Relaxed structures: RbNaCdO2

In RbNaCdO2, a fraction x of the Rb atoms was replaced by Cs. Every composition used one cell of 10 atoms with 2 of these sites, and the atoms and the lattice relaxed.

RbNaCdO2 (C2/c), relaxed in r2SCAN (VASP):
{"group": "C2/c", "cell": {"a": 7.406, "b": 10.107, "c": 6.075, "beta": 127.44}, "sites": [["Cd", "4e", 0, 0.2571, 0.75], ["Na", "4e", 0, 0.0236, 0.25], ["O", "8f", 0.1995, 0.1277, 0.1306], ["Rb", "4e", 0, 0.3875, 0.25]]}

RbNaCdO2 (C2/c), relaxed in SCAN+rVV10 (VASP):
{"group": "C2/c", "cell": {"a": 7.413, "b": 9.985, "c": 6.046, "beta": 127.65}, "sites": [["Cd", "4e", 0, 0.2576, 0.75], ["Na", "4e", 0, 0.0259, 0.25], ["O", "8f", 0.2006, 0.127, 0.1322], ["Rb", "4e", 0, 0.3876, 0.25]]}

RbNaCdO2 (C2/c), relaxed in AM05 (SIESTA):
{"group": "C2/c", "cell": {"a": 7.512, "b": 10.108, "c": 6.11, "beta": 127.81}, "sites": [["Cd", "4e", 0, 0.4923, 0.75], ["Na", "4e", 0, 0.2243, 0.25], ["O", "8f", 0.1813, 0.3793, 0.6331], ["Rb", "4e", 0, 0.137, 0.75]]}

CsRbNa2Cd2O4 (C2), relaxed in AM05 (SIESTA):
{"group": "C2", "cell": {"a": 7.386, "b": 10.263, "c": 6.146, "beta": 126.23}, "sites": [["Cd", "2a", 0, 0.508, 0], ["Cd", "2b", 0, 0.4914, 0.5], ["Cs", "2b", 0, 0.133, 0.5], ["Na", "2a", 0, 0.2278, 0], ["Na", "2b", 0, 0.772, 0.5], ["O", "4c", 0.1771, 0.6195, 0.8711], ["O", "4c", 0.1791, 0.3811, 0.373], ["Rb", "2a", 0, 0.8666, 0]]}

CsNaCdO2 (C2/c), relaxed in r2SCAN (VASP):
{"group": "C2/c", "cell": {"a": 7.126, "b": 10.454, "c": 6.163, "beta": 124.01}, "sites": [["Cd", "4e", 0, 0.4918, 0.75], ["Cs", "4e", 0, 0.1323, 0.75], ["Na", "4e", 0, 0.231, 0.25], ["O", "8f", 0.1726, 0.3801, 0.6054]]}

CsNaCdO2 (C2/c), relaxed in SCAN+rVV10 (VASP):
{"group": "C2/c", "cell": {"a": 7.105, "b": 10.366, "c": 6.126, "beta": 124.21}, "sites": [["Cd", "4e", 0, 0.4907, 0.75], ["Cs", "4e", 0, 0.1321, 0.75], ["Na", "4e", 0, 0.2314, 0.25], ["O", "8f", 0.1738, 0.3797, 0.6065]]}
